Relaxed point defects in Cu2CdGeTeS3 (Cm)

Each is one defect in a periodic cell, named by the atoms that it adds and removes. Nearby atoms may have rearranged, and its site needn't be the most stable one. Unless it was free, the lattice is the bulk crystal's, which may come from another functional.

One interstitial Ge atom (Cd6Cu12Ge7S18Te6, charge +2), loosely relaxed in r2SCAN:
49
Lattice="3.8823 -7.9912 -5.4265 4.15 -7.9912 5.4263 -8.0323 -7.9912 0.0001" pbc="T T T"
S -2.14 -13.711 -4.298
S 1.851 -9.765 -4.311
Cd -2.065 -16.191 -3.216
Cd 2.062 -11.972 -2.998
Ge -2.212 -11.783 -3.009
Ge 1.722 -7.956 -2.936
S 0.01 -15.964 -1.508
S -3.934 -11.998 -1.452
S 4.069 -11.985 -1.443
S 0.028 -7.977 -1.441
Te -0.243 -19.948 -1.263
Te 3.765 -15.922 -1.284
Ge -2.075 -14.088 -1.283
Te -0.197 -11.813 -1.328
Te 3.754 -8.125 -1.343
Te -4.225 -8.006 -1.256
Te -0.22 -3.983 -1.3
Cu 0.052 -22.158 0.044
Cu 4.068 -18.141 -0.048
Cu -0.041 -17.684 -0.016
Cu 0.053 -14.176 0.047
Cu 4.033 -13.723 0.025
Cu -3.934 -10.241 0.001
Cu -0.005 -6.201 -0.023
Cu -4.022 -5.779 0.015
Cu -0.028 -1.78 0.006
Cu -4.127 -13.882 0.089
Cu 4.06 -10.286 0.092
Cu 0.039 -9.655 0.09
S 2.01 -18.034 1.006
S -6.018 -10.36 1.01
S -2.014 -17.755 1.148
S 6.027 -14.159 1.104
S 2.006 -13.735 1.125
S 2.017 -10.166 1.144
S -2.007 -9.731 1.135
S -2.015 -6.151 1.091
S 1.939 -5.877 1.173
S -2.006 -14.101 1.302
Cd -1.894 -19.982 2.468
Cd 2.126 -15.907 2.48
Ge 1.921 -11.958 2.55
Ge -2.069 -7.915 2.509
Ge 1.929 -4.054 2.548
Ge -2.095 -16.025 2.614
Cd -1.864 -11.803 2.606
Cd 2.148 -8.038 2.562
S 0.207 -11.983 4.024
S -3.825 -15.965 4.051

One interstitial Ge atom (Cd6Cu12Ge7S18Te6, charge +1, atomic moments summing to 0.7 μB), loosely relaxed in r2SCAN:
49
Lattice="3.8823 -7.9912 -5.4265 4.15 -7.9912 5.4263 -8.0323 -7.9912 0.0001" pbc="T T T"
S -2.145 -13.864 -4.268
S 1.835 -9.783 -4.295
Cd -2.069 -16.255 -3.233
Ge -2.309 -11.618 -3.166
Cd 2.026 -11.991 -2.952
Ge 1.738 -7.982 -2.906
S -0.009 -15.909 -1.554
Ge -2.107 -13.97 -1.455
S 4.068 -11.99 -1.433
Te -0.251 -11.778 -1.361
S 0.038 -7.969 -1.416
Te 3.827 -15.875 -1.343
S -3.946 -12.054 -1.324
Te 3.766 -8.128 -1.34
Te -0.223 -3.998 -1.311
Te -0.245 -19.955 -1.227
Te -4.198 -8.058 -1.246
Cu 4.069 -18.099 -0.098
Cu -0.074 -17.629 -0.071
Cu 0.012 -14.104 0.011
Cu 4.04 -13.727 0.046
Cu 0.001 -6.194 0.007
Cu -4.043 -5.809 0.028
Cu -0.055 -1.811 0.022
Cu 0.048 -22.194 0.053
Cu -4.077 -13.901 0.132
Cu -3.931 -10.264 0.084
Cu 4.068 -10.283 0.095
Cu 0.03 -9.657 0.112
S 2.019 -17.75 0.847
S -6.045 -10.42 1.023
S 6.029 -14.176 1.136
S 1.986 -13.705 1.096
S 2.018 -10.176 1.143
S -2.015 -6.156 1.101
S -2.003 -17.789 1.172
S -1.995 -9.759 1.184
S 1.953 -5.893 1.179
S -1.993 -14.144 1.304
Cd -1.827 -20.008 2.537
Cd 2.152 -15.832 2.486
Cd 2.214 -8.05 2.523
Ge -2.067 -7.919 2.522
Ge -2.062 -16.036 2.622
Ge 1.911 -11.961 2.551
Cd -1.873 -11.882 2.612
Ge 1.932 -4.094 2.571
S 0.204 -11.993 4.048
S -3.802 -16.002 4.056

S in place of one Ge atom (Cd6Cu12Ge5S19Te6, charge +1, atomic moments summing to 0.8 μB), loosely relaxed in r2SCAN:
48
Lattice="3.8823 -7.9912 -5.4265 4.15 -7.9912 5.4263 -8.0323 -7.9912 0.0001" pbc="T T T"
S 1.856 -9.73 -4.353
S -2.108 -13.802 -4.3
Cd 2.05 -11.959 -3.077
Cd -1.918 -15.998 -2.952
Ge -2.219 -12.026 -2.874
Ge 1.813 -7.96 -2.929
S 1.593 -15.945 -2.575
S -4.003 -12.085 -1.496
S 4.058 -12.01 -1.467
Te -0.149 -12.083 -1.354
S 0.108 -8.012 -1.44
Te 3.831 -8.018 -1.357
Te -0.183 -19.962 -1.313
Te -4.287 -8.003 -1.266
Te -0.191 -3.931 -1.298
S 0.068 -15.994 -1.178
Te 3.647 -15.964 -1.213
Cu -3.944 -10.317 -0.072
Cu 0.076 -9.88 -0.074
Cu 0.069 -22.186 -0.011
Cu 4.018 -18.201 0.036
Cu -4.044 -13.824 -0.021
Cu 4.009 -13.737 0.033
Cu 4.015 -10.217 -0.047
Cu 0.027 -6.154 -0.038
Cu -3.966 -5.72 -0.039
Cu 0.052 -1.741 0.042
Cu -0.029 -17.836 0.143
Cu 0.002 -14.158 0.162
S -1.948 -9.999 0.828
S -1.967 -6.011 0.918
S -2.077 -17.782 1.135
S -2.065 -14.213 1.121
S 6.032 -14.181 1.056
S -5.972 -10.194 1.116
S 2.039 -10.175 1.129
S 2.005 -5.8 1.133
S 2.009 -18.191 1.194
S 2.01 -13.778 1.215
Cd -1.89 -20.002 2.407
Cd -1.887 -11.949 2.359
Ge -2.126 -15.978 2.546
Cd 2.045 -7.982 2.496
Ge 1.944 -3.993 2.54
Cd 2.135 -15.991 2.576
Ge 1.917 -11.947 2.567
S -3.885 -15.984 3.982
S 0.137 -11.935 3.953

Te in place of one Cu atom (Cd6Cu11Ge6S18Te7, charge +3), loosely relaxed in r2SCAN:
48
Lattice="3.8823 -7.9912 -5.4265 4.15 -7.9912 5.4263 -8.0323 -7.9912 0.0001" pbc="T T T"
S 1.836 -9.799 -4.316
S -1.914 -13.648 -4.153
Cd 2.001 -12.015 -2.979
Cd -1.973 -15.978 -2.912
Ge -2.16 -11.824 -2.814
Ge 1.734 -8.081 -2.825
S 0.074 -15.997 -1.441
S 4.051 -11.987 -1.446
S -3.942 -11.941 -1.444
S 0.016 -8.035 -1.389
Te 3.795 -15.976 -1.308
Te 3.785 -7.943 -1.314
Te -0.214 -4.062 -1.265
Te -0.212 -19.919 -1.22
Te -0.163 -11.975 -1.248
Te -4.379 -7.953 -1.243
Cu 4.046 -10.18 -0.062
Cu 4.023 -18.186 -0.016
Cu 0.018 -14.22 -0.015
Cu -3.972 -13.723 -0.039
Cu 3.904 -13.749 -0.019
Cu -3.996 -10.175 0.001
Cu -3.908 -5.704 -0.015
Te -0.005 -22.718 0.052
Cu 0.117 -17.667 0.058
Cu -0.018 -9.785 0.073
Cu 0.071 -6.279 0.062
Cu 0.009 -1.812 0.065
S -1.977 -17.772 1.004
S 2.031 -10.233 1.039
S -2.02 -14.151 1.08
S -2.043 -9.799 1.141
S -1.976 -6.216 1.099
S 2.06 -5.726 1.079
S 2.067 -18.069 1.168
S 5.798 -14.156 1.204
S 1.966 -13.774 1.168
S -5.995 -10.179 1.153
Cd 1.859 -7.986 2.2
Ge -2.056 -15.993 2.392
Cd -1.856 -19.804 2.542
Cd -1.851 -11.99 2.479
Ge 1.931 -11.947 2.527
Ge -2.071 -7.992 2.528
Ge 1.896 -3.989 2.544
Cd 2.062 -15.905 2.581
S 4.038 -8.451 3.603
S 0.197 -11.956 3.971

Te in place of one Cu atom (Cd6Cu11Ge6S18Te7, charge +1), loosely relaxed in r2SCAN:
48
Lattice="3.8823 -7.9912 -5.4265 4.15 -7.9912 5.4263 -8.0323 -7.9912 0.0001" pbc="T T T"
S 1.813 -9.836 -4.324
S -1.484 -13.55 -3.714
Cd -2.13 -16.177 -2.913
Cd 1.926 -11.992 -2.931
Ge 1.745 -8.021 -2.936
Ge -2.155 -11.645 -2.721
S -0.02 -15.997 -1.462
S 3.993 -12.01 -1.45
S -4 -11.918 -1.451
S 0.01 -8.054 -1.462
Te -0.244 -4.158 -1.373
Te -0.341 -20.014 -1.32
Te 3.725 -15.95 -1.282
Te 3.716 -7.952 -1.287
Te -4.402 -7.948 -1.245
Te -0.176 -11.858 -1.115
Cu 0.012 -17.797 -0.097
Cu -0.032 -14.216 -0.051
Cu 4.001 -10.202 -0.055
Cu -0.116 -1.988 -0.077
Te 1.153 -22.651 0.016
Cu 3.948 -18.151 0.001
Cu -3.972 -13.705 -0.034
Cu -4.063 -10.154 0
Cu 0.072 -6.33 0.01
Cu 3.986 -13.749 0.071
Cu -3.789 -5.58 0.055
Cu -0.015 -9.68 0.154
S -2.007 -17.863 1.016
S 6.01 -14.261 1.046
S -6.124 -10.263 1.047
S -2.03 -14.207 1.087
S 1.914 -13.698 1.092
S 2.021 -10.128 1.139
S -1.91 -6.215 1.13
S 2.018 -5.74 1.066
S 1.949 -17.992 1.158
S -2.078 -9.779 1.151
Cd -1.889 -20.06 2.388
Ge -2.172 -16.092 2.37
Cd 1.946 -7.89 2.376
Cd 2.118 -15.784 2.496
Cd -1.99 -12.004 2.475
Ge 1.876 -11.911 2.528
Ge 1.833 -3.978 2.511
Ge -2.147 -7.994 2.554
S 4.072 -8.331 3.727
S 0.111 -11.943 3.966

Te in place of one Cu atom (Cd6Cu11Ge6S18Te7, charge +2, atomic moments summing to 0.7 μB), loosely relaxed in r2SCAN:
48
Lattice="3.8823 -7.9912 -5.4265 4.15 -7.9912 5.4263 -8.0323 -7.9912 0.0001" pbc="T T T"
S 1.819 -9.835 -4.305
S -1.88 -13.661 -4.069
Cd 2.001 -12.032 -2.951
Cd -1.986 -16.018 -2.836
Ge -2.161 -11.81 -2.799
Ge 1.738 -8.1 -2.832
S 4.06 -11.982 -1.45
S 0.087 -15.941 -1.411
S -3.956 -11.924 -1.442
S 0.007 -8.031 -1.407
Te -0.235 -19.878 -1.274
Te 3.788 -15.98 -1.316
Te -4.394 -7.932 -1.263
Te 3.758 -7.944 -1.285
Te -0.211 -4.093 -1.308
Te -0.169 -11.935 -1.228
Cu 4.049 -10.184 -0.053
Cu 4.01 -18.192 -0.017
Cu 0.096 -17.675 0.023
Cu 0.026 -14.167 0.024
Cu 3.959 -13.756 -0.026
Cu -3.961 -13.707 -0.037
Cu -4.021 -10.148 0.001
Cu -3.916 -5.699 0.006
Te 0.14 -22.845 0.104
Cu -0.025 -9.752 0.09
Cu 0.071 -6.28 0.053
Cu -0.025 -1.846 0.057
S -1.976 -17.777 1.006
S -2.017 -14.146 1.078
S 2.001 -13.772 1.149
S -6.026 -10.155 1.145
S 2.024 -10.227 1.051
S -2.057 -9.782 1.142
S -1.97 -6.209 1.101
S 2.055 -5.695 1.068
S 2.043 -18.071 1.163
S 5.9 -14.214 1.157
Cd 1.858 -7.95 2.18
Ge -2.092 -15.997 2.385
Cd -1.856 -19.85 2.495
Cd -1.88 -11.979 2.482
Ge 1.932 -11.953 2.526
Ge -2.096 -7.981 2.532
Ge 1.908 -3.958 2.536
Cd 2.053 -15.903 2.562
S 4.015 -8.483 3.56
S 0.191 -11.966 3.967

Te in place of one Cd atom (Cd5Cu12Ge6S18Te7, charge +2), loosely relaxed in r2SCAN:
48
Lattice="3.8823 -7.9912 -5.4265 4.15 -7.9912 5.4263 -8.0323 -7.9912 0.0001" pbc="T T T"
S -2.187 -13.543 -4.332
S 1.845 -9.8 -4.326
Te -1.87 -15.923 -3.281
Cd 2.007 -11.985 -2.96
Ge 1.813 -7.992 -2.966
Ge -2.251 -11.816 -2.822
S 0 -15.99 -1.424
S -3.987 -12.016 -1.402
S 4.063 -12.043 -1.446
S 0.165 -8.038 -1.413
Te 3.958 -8.015 -1.407
Te -0.221 -19.963 -1.293
Te 3.746 -15.97 -1.298
Te -0.23 -12.005 -1.295
Te -4.247 -8.006 -1.271
Te -0.226 -4.028 -1.309
Cu 0.03 -22.17 0.013
Cu 3.981 -18.167 0.002
Cu -0.015 -14.235 0.036
Cu -3.999 -13.859 -0.003
Cu 4.004 -13.782 0.024
Cu -4.056 -10.237 0.038
Cu 4.023 -10.198 -0.047
Cu -0.022 -9.813 0.007
Cu 0.007 -6.243 -0.022
Cu -4.043 -5.761 0.012
Cu -0.012 -1.835 0.005
Cu -0.053 -17.717 0.055
S 1.964 -18.061 1.144
S 6.024 -14.169 1.102
S 1.975 -13.785 1.13
S -6.084 -10.38 1.115
S 2.016 -10.18 1.086
S -2.042 -9.8 1.109
S -2.017 -6.186 1.088
S 2.004 -5.92 1.108
S -2.056 -17.773 1.158
S -2.023 -14.19 1.158
Cd -1.871 -19.974 2.478
Cd -1.855 -11.985 2.485
Ge 1.931 -11.968 2.516
Cd 2.151 -8.064 2.524
Ge -2.066 -7.986 2.469
Ge -2.109 -15.978 2.567
Cd 2.195 -15.903 2.564
Ge 1.93 -4.159 2.56
S -3.828 -15.998 4.043
S 0.2 -11.969 3.989

Te in place of one Cd atom (Cd5Cu12Ge6S18Te7, charge +1, atomic moments summing to 0.8 μB), loosely relaxed in r2SCAN:
48
Lattice="3.8823 -7.9912 -5.4265 4.15 -7.9912 5.4263 -8.0323 -7.9912 0.0001" pbc="T T T"
S -2.121 -13.417 -4.393
S 1.845 -9.797 -4.28
Te -2.443 -15.914 -3.674
Cd 2.009 -12.014 -2.946
Ge 1.748 -7.997 -2.895
Ge -2.19 -11.785 -2.809
S 4.085 -12.044 -1.452
S 0.018 -16.025 -1.418
S -3.948 -11.998 -1.416
S 0.084 -8.012 -1.377
Te 3.928 -7.997 -1.439
Te 3.785 -15.975 -1.306
Te -0.229 -4.017 -1.284
Te -0.218 -20.032 -1.231
Te -0.2 -11.995 -1.243
Te -4.28 -7.99 -1.246
Cu 4.002 -18.163 0.008
Cu 0.024 -17.736 0.03
Cu 0.038 -14.28 -0.008
Cu -3.948 -13.823 -0.001
Cu 4.012 -13.791 0.023
Cu -3.989 -10.227 0.042
Cu 4.076 -10.203 -0.046
Cu 0.005 -6.226 0.041
Cu -3.964 -5.721 0.008
Cu 0.036 -22.313 0.09
Cu -0.029 -9.79 0.051
Cu -0.009 -1.782 0.052
S 2.045 -10.196 1.048
S -2.011 -17.784 1.138
S -1.978 -14.186 1.141
S 1.993 -13.766 1.129
S -6.036 -10.48 1.063
S -2.017 -6.212 1.146
S 2.043 -5.919 1.084
S 2.013 -18.025 1.178
S 6.008 -14.18 1.154
S -2.035 -9.795 1.173
Cd -1.866 -19.956 2.509
Ge -2.099 -15.983 2.531
Cd -1.878 -11.99 2.506
Ge 1.95 -11.958 2.507
Cd 2.1 -8.073 2.451
Cd 2.14 -15.867 2.561
Ge -2.144 -7.996 2.594
Ge 1.964 -4.174 2.57
S -3.871 -16.031 3.931
S 0.214 -11.949 3.968

Te in place of one Ge atom (Cd6Cu12Ge5S18Te7, charge +1, atomic moments summing to 0.8 μB), loosely relaxed in r2SCAN:
48
Lattice="3.8823 -7.9912 -5.4265 4.15 -7.9912 5.4263 -8.0323 -7.9912 0.0001" pbc="T T T"
S 1.857 -9.731 -4.354
S -2.101 -13.831 -4.293
Cd 2.061 -11.884 -3.003
Cd -1.996 -15.997 -2.868
Ge -2.192 -12.04 -2.887
Ge 1.792 -7.964 -2.927
S -3.963 -12.077 -1.485
S 0.072 -8.016 -1.459
S 4.075 -12 -1.448
Te -0.2 -19.981 -1.286
Te 3.718 -15.967 -1.272
Te -0.149 -12.105 -1.344
Te -4.257 -8.002 -1.291
Te 3.764 -8.005 -1.31
Te -0.177 -3.909 -1.326
S -0.122 -16.03 -1.055
Cu -3.968 -10.286 -0.087
Cu 0.115 -9.877 -0.115
Cu 0.12 -6.145 -0.123
Cu -3.984 -5.738 -0.05
Cu 0.059 -22.189 0.024
Cu 4.02 -18.184 0.017
Cu -4.029 -13.797 0.006
Cu 4.014 -13.756 0.02
Cu 4.017 -10.216 -0.025
Cu 0.055 -1.754 0.058
Cu -0.059 -17.883 0.198
Cu -0.023 -14.167 0.203
S -1.918 -10.026 0.843
S -1.892 -5.904 0.856
S 6.022 -14.184 1.069
S -5.965 -10.173 1.131
S 2.031 -10.171 1.13
S 2.011 -5.788 1.14
S 2.015 -18.214 1.174
S -2.107 -17.806 1.183
S -2.088 -14.199 1.17
S 2.011 -13.772 1.187
Cd -1.848 -20.022 2.434
Cd -1.888 -11.99 2.447
Cd 2.128 -15.995 2.509
Ge 1.927 -11.952 2.549
Cd 2.118 -7.979 2.495
Te -2.38 -7.945 2.45
Ge 1.949 -3.981 2.542
Ge -2.128 -15.99 2.568
S -3.856 -15.983 4.017
S 0.163 -11.943 3.958

Cu in place of one S atom (Cd6Cu13Ge6S17Te6, charge +1), loosely relaxed in r2SCAN:
48
Lattice="3.8823 -7.9912 -5.4265 4.15 -7.9912 5.4263 -8.0323 -7.9912 0.0001" pbc="T T T"
Cu -2.085 -13.865 -4.883
S 1.843 -9.79 -4.261
Cd -2.001 -15.959 -3.118
Ge -2.22 -12.175 -3.124
Ge 1.772 -7.988 -2.878
Cd 2.047 -11.95 -2.84
S -0.002 -15.991 -1.506
S -3.892 -11.955 -1.532
Te -0.274 -12.026 -1.379
S 4.121 -11.975 -1.36
S 0.075 -8.039 -1.373
Te 3.853 -7.92 -1.381
Te 3.773 -15.954 -1.266
Te -0.206 -4.04 -1.295
Te -0.145 -19.989 -1.183
Te -4.487 -7.895 -1.035
Cu -0.406 -22.316 -0.25
Cu -3.526 -5.717 -0.212
Cu -3.994 -13.694 -0.057
Cu 0 -14.196 -0.04
Cu -3.969 -10.276 0.01
Cu 4.064 -10.118 -0.008
Cu -0.005 -9.866 -0.005
Cu 0.11 -6.238 0.014
Cu 3.947 -18.127 0.092
Cu 0.021 -17.674 0.054
Cu 3.939 -13.749 0.063
Cu -0.002 -1.906 0.118
S -2.014 -14.122 1.109
S 2.013 -10.216 1.066
S -2.013 -9.784 1.119
S 1.964 -18.102 1.223
S -2.005 -17.685 1.164
S 5.928 -14.141 1.188
S 1.929 -13.839 1.207
S -5.99 -10.296 1.161
S -1.865 -6.169 1.2
S 2.072 -5.834 1.156
Cd -1.834 -19.894 2.509
Ge -2.2 -15.887 2.543
Cd -1.851 -11.962 2.483
Ge 1.957 -11.972 2.517
Cd 2.059 -8.054 2.451
Ge -2.081 -8.005 2.553
Ge 1.969 -4.072 2.6
Cd 2.051 -15.965 2.7
S 0.22 -11.885 4.006
S 4.099 -8.157 4.017

Cu in place of one S atom (Cd6Cu13Ge6S17Te6, charge -1), loosely relaxed in r2SCAN:
48
Lattice="3.8823 -7.9912 -5.4265 4.15 -7.9912 5.4263 -8.0323 -7.9912 0.0001" pbc="T T T"
Cu -2.023 -13.466 -4.92
S 1.844 -9.739 -4.214
Cd -2.19 -15.621 -3.478
Ge -2.369 -12.01 -3.072
Cd 2.026 -11.966 -2.867
Ge 1.831 -7.925 -2.856
S -0.097 -16.002 -1.665
Te -4.078 -15.92 -1.415
S -4.012 -11.968 -1.448
Te -0.335 -11.994 -1.408
S 4.155 -12.038 -1.434
S 0.081 -7.926 -1.429
Te -0.564 -4.005 -1.433
Te -0.047 -19.99 -1.332
Te 3.837 -16.124 -1.291
Te -4.387 -7.988 -1.073
Cu -0.222 -22.273 -0.155
Cu 0.027 -14.264 -0.155
Cu -0.031 -17.684 -0.072
Cu 4.071 -13.854 -0.061
Cu 4.182 -10.162 -0.119
Cu 0.007 -9.784 -0.106
Cu -3.397 -5.91 -0.121
Cu -3.911 -13.756 -0.02
Cu 0.165 -6.118 -0.037
Cu -0.039 -1.92 0.012
Cu -3.979 -10.286 0.091
Cu 3.846 -18.033 0.427
S 2.11 -10.092 0.811
S 2.011 -13.807 0.956
S -1.925 -14.098 1.138
S -6.042 -10.232 1.136
S -1.966 -9.839 1.123
S 2.1 -5.807 1.124
S -1.987 -17.721 1.159
S 6.004 -14.102 1.181
S -1.733 -6.243 1.264
S 1.764 -17.881 1.391
Ge 1.481 -11.866 2.238
Cd 2.084 -8.077 2.35
Ge -2.143 -15.898 2.529
Ge 2.016 -4.021 2.544
Cd -1.394 -11.951 2.568
Cd 5.992 -11.902 2.638
Ge -2.072 -8.077 2.577
Cd 2.06 -15.664 2.66
S 4.117 -8.101 3.975
S -0.338 -12.07 4.907

Cu in place of one S atom (Cd6Cu13Ge6S17Te6, charge -3), loosely relaxed in r2SCAN:
48
Lattice="3.8823 -7.9912 -5.4265 4.15 -7.9912 5.4263 -8.0323 -7.9912 0.0001" pbc="T T T"
Cu -2.239 -13.204 -4.955
S 1.89 -9.76 -4.194
Cd -2.128 -15.385 -3.671
Ge -2.523 -11.802 -3.13
Cd 1.965 -12.012 -2.863
Ge 1.897 -7.938 -2.825
S -0.088 -15.992 -1.631
S 4.14 -12.056 -1.471
Te -0.407 -11.981 -1.467
Te -3.979 -15.924 -1.45
S 0.128 -7.928 -1.403
Te -0.572 -3.983 -1.43
Te 3.897 -16.151 -1.306
S -4.048 -11.944 -1.333
Te -4.152 -8.178 -1.345
Te -0.057 -20.008 -1.241
Cu -0.013 -14.234 -0.16
Cu 4.203 -10.169 -0.176
Cu -0.147 -22.384 -0.052
Cu 4.076 -13.871 -0.076
Cu -0.023 -9.827 -0.103
Cu 0.007 -17.623 -0.036
Cu -3.949 -13.81 0.007
Cu 0.035 -6.101 -0.011
Cu 0.01 -1.91 0.022
Cu -3.995 -10.278 0.211
Cu -3.91 -6.27 0.231
Cu 3.949 -18.153 0.379
S 2.131 -10.04 0.787
S 1.993 -13.677 0.866
S -1.98 -17.799 1.136
S 2.04 -5.791 1.098
S -1.945 -14.131 1.176
S 6.007 -14.129 1.186
S -6.05 -10.181 1.219
S -1.965 -9.878 1.193
S -1.905 -6.288 1.237
S 1.896 -17.671 1.273
Ge 1.46 -11.786 2.224
Cd 2.158 -8.047 2.321
Ge -2.043 -15.981 2.528
Cd 2.246 -15.526 2.518
Ge 2.029 -4.01 2.539
Ge -2.071 -8.083 2.616
Cd -1.438 -12.006 2.668
Cd 6.027 -11.931 2.693
S -3.847 -16.114 3.927
S -0.214 -12.219 4.895

Cu in place of one S atom (Cd6Cu13Ge6S17Te6, charge -2, atomic moments summing to 0.7 μB), loosely relaxed in r2SCAN:
48
Lattice="3.8823 -7.9912 -5.4265 4.15 -7.9912 5.4263 -8.0323 -7.9912 0.0001" pbc="T T T"
Cu -2.095 -13.337 -4.907
S 1.866 -9.744 -4.196
Cd -2.331 -15.52 -3.63
Ge -2.42 -11.907 -3.065
Cd 1.998 -11.977 -2.855
Ge 1.864 -7.928 -2.83
S -0.125 -15.993 -1.698
Te -4.051 -15.939 -1.385
S -4.035 -11.956 -1.386
Te -0.349 -11.976 -1.411
S 4.144 -12.041 -1.438
S 0.097 -7.922 -1.421
Te -0.573 -3.992 -1.432
Te -0.053 -20.026 -1.303
Te 3.845 -16.132 -1.293
Te -4.256 -8.105 -1.216
Cu 0.012 -14.276 -0.182
Cu -0.032 -17.658 -0.108
Cu 4.082 -13.863 -0.065
Cu 4.189 -10.183 -0.108
Cu -0.006 -9.785 -0.091
Cu -3.537 -6.04 -0.076
Cu -0.103 -22.347 -0.034
Cu -3.917 -13.776 0.006
Cu 0.13 -6.1 -0.038
Cu -0.023 -1.913 0.011
Cu -3.993 -10.286 0.164
Cu 3.889 -18.054 0.433
S 2.109 -10.074 0.822
S 2.002 -13.757 0.898
S 2.078 -5.791 1.114
S -1.975 -17.763 1.151
S -1.919 -14.125 1.154
S 6.018 -14.126 1.176
S -6.054 -10.209 1.175
S -1.969 -9.853 1.159
S -1.786 -6.241 1.247
S 1.788 -17.794 1.321
Ge 1.469 -11.849 2.227
Cd 2.115 -8.057 2.346
Ge -2.09 -15.943 2.536
Cd 2.145 -15.62 2.572
Cd -1.409 -11.977 2.609
Ge -2.087 -8.065 2.584
Ge 2.017 -4.013 2.555
Cd 6.007 -11.93 2.661
S 4.149 -8.108 3.943
S -0.297 -12.104 4.921

Cu in place of one Te atom (Cd6Cu13Ge6S18Te5, charge +1), loosely relaxed in r2SCAN:
48
Lattice="3.8823 -7.9912 -5.4265 4.15 -7.9912 5.4263 -8.0323 -7.9912 0.0001" pbc="T T T"
S -2.167 -13.835 -4.257
S 1.872 -9.757 -4.253
Cd 1.998 -11.984 -2.987
Ge -2.229 -12.008 -2.894
Cd -2.183 -15.983 -2.786
Ge 2.014 -7.98 -2.787
S -4.023 -12.06 -1.481
S 4.083 -11.95 -1.457
S 0.003 -15.999 -1.43
Te -4.241 -8.018 -1.356
S 0.157 -7.995 -1.447
Te -0.186 -20.016 -1.315
Te 3.742 -15.967 -1.295
Te -0.226 -11.99 -1.307
Te -0.201 -3.978 -1.317
Cu 3.736 -7.98 -1.14
Cu 0.007 -22.216 0.045
Cu 4.033 -18.189 0.013
Cu 0.041 -17.797 -0.016
Cu 0.047 -14.2 -0.011
Cu 4.004 -13.733 -0.007
Cu -4.064 -10.248 -0.028
Cu -0.005 -9.759 -0.039
Cu 0.016 -6.217 -0.036
Cu -4.038 -5.813 -0.03
Cu -0.018 -1.792 0.049
Cu -3.974 -13.724 0.059
Cu 4.044 -10.248 0.058
S -2.039 -17.713 1.022
S -2.021 -14.2 1.042
S 2.003 -18.191 1.131
S 6.022 -14.223 1.137
S 2.001 -13.782 1.133
S 1.995 -10.147 1.082
S -2.049 -9.774 1.083
S -2.023 -6.183 1.088
S 2.011 -5.827 1.082
S -6.045 -10.153 1.17
Cd -1.908 -19.969 2.363
Cd -1.85 -11.962 2.432
Ge -2.123 -15.965 2.516
Cd 2.227 -15.984 2.494
Ge 1.944 -11.968 2.519
Ge -2.146 -7.979 2.498
Cd 2.118 -7.99 2.522
Ge 1.965 -3.991 2.52
S -3.834 -16.005 4.002
S 0.194 -11.977 3.976

Cu in place of one Te atom (Cd6Cu13Ge6S18Te5, charge -1), loosely relaxed in r2SCAN:
48
Lattice="3.8823 -7.9912 -5.4265 4.15 -7.9912 5.4263 -8.0323 -7.9912 0.0001" pbc="T T T"
S 1.856 -9.795 -4.316
S -2.187 -13.84 -4.197
Ge -2.233 -11.981 -2.904
Cd 2.048 -11.955 -2.901
Ge 1.994 -8.03 -2.854
Cd -2.511 -15.97 -2.608
S 0.059 -8.155 -1.581
S -4.007 -11.985 -1.46
S -0.072 -15.968 -1.442
Te -0.357 -19.983 -1.347
Te 3.725 -15.874 -1.289
Te -0.231 -11.998 -1.299
S 4.005 -11.739 -1.316
Te -4.221 -7.974 -1.306
Te -0.185 -4.034 -1.245
Cu 3.407 -7.849 -1.001
Cu 0.029 -6.359 -0.162
Cu -0.054 -17.788 -0.061
Cu 0.001 -22.133 0.034
Cu 4.007 -18.108 -0.007
Cu 0.1 -14.217 0.003
Cu -3.763 -13.657 0.029
Cu 4.011 -13.609 -0.008
Cu -4.119 -10.202 0.039
Cu -0.07 -9.791 0.019
Cu -4.028 -5.798 0.076
Cu 0.024 -1.784 0.081
Cu 3.989 -10.162 0.254
S 2.293 -6.636 0.496
S 1.951 -18.205 1.077
S -2.06 -17.657 1.113
S 6.002 -14.207 1.127
S -1.901 -14.109 1.147
S -1.958 -6.161 1.115
S 2.019 -13.794 1.166
S 1.902 -10.224 1.215
S -2.077 -9.77 1.154
S -6.062 -9.98 1.259
Ge 1.709 -4.108 2.332
Cd -1.915 -19.969 2.392
Cd 2.139 -16.032 2.426
Ge -2.191 -7.948 2.528
Ge -2.114 -15.899 2.581
Ge 1.921 -12.021 2.602
Cd -1.94 -11.911 2.615
Cd 2.139 -8.015 2.556
S -3.834 -15.975 4.05
S 0.178 -11.982 4.065

Cu in place of one Te atom (Cd6Cu13Ge6S18Te5, charge -3), loosely relaxed in r2SCAN:
48
Lattice="3.8823 -7.9912 -5.4265 4.15 -7.9912 5.4263 -8.0323 -7.9912 0.0001" pbc="T T T"
S 1.826 -9.803 -4.324
S -2.219 -13.855 -4.141
Cd 2.024 -11.949 -3.005
Ge -2.243 -11.96 -2.891
Ge 1.927 -8.005 -2.766
Cd -2.549 -15.538 -2.066
S -0.111 -7.91 -1.592
S 0.038 -16.048 -1.496
S 4.141 -12.019 -1.544
Te -0.207 -20.036 -1.36
Te 3.919 -16.052 -1.368
S -3.962 -12.05 -1.381
Te -0.355 -3.965 -1.388
Te -0.203 -11.995 -1.304
Te -4.204 -8.057 -1.276
Cu 3.366 -8.193 -0.942
Cu -0.02 -9.688 -0.177
Cu 0.041 -17.807 -0.062
Cu -3.814 -14.01 -0.141
Cu -0.016 -6.173 -0.097
Cu -0.002 -22.213 0.049
Cu 4.024 -18.253 -0.013
Cu 0.062 -14.278 -0.045
Cu 4.025 -13.766 -0.038
Cu 4.342 -10.346 -0.032
Cu 0.006 -1.837 0.021
Cu -4.08 -10.245 0.086
Cu -4.066 -5.942 0.212
S 2.273 -9.529 0.425
S 2.077 -5.763 0.943
S 2.006 -13.763 1.047
S 1.995 -18.183 1.105
S 5.99 -14.191 1.101
S -1.972 -9.839 1.123
S -1.887 -17.84 1.183
S -1.91 -14.189 1.192
S -1.982 -6.234 1.159
S -6.056 -10.05 1.253
Cd 2.05 -15.893 2.344
Cd 2.231 -7.94 2.34
Ge 1.656 -11.723 2.379
Ge 1.992 -3.973 2.385
Ge -2.06 -8.04 2.544
Ge -2.066 -16.006 2.57
Cd 6.102 -12.102 2.553
Cd -1.738 -11.978 2.588
S -3.835 -16.007 4.001
S 0.159 -12.193 4.208
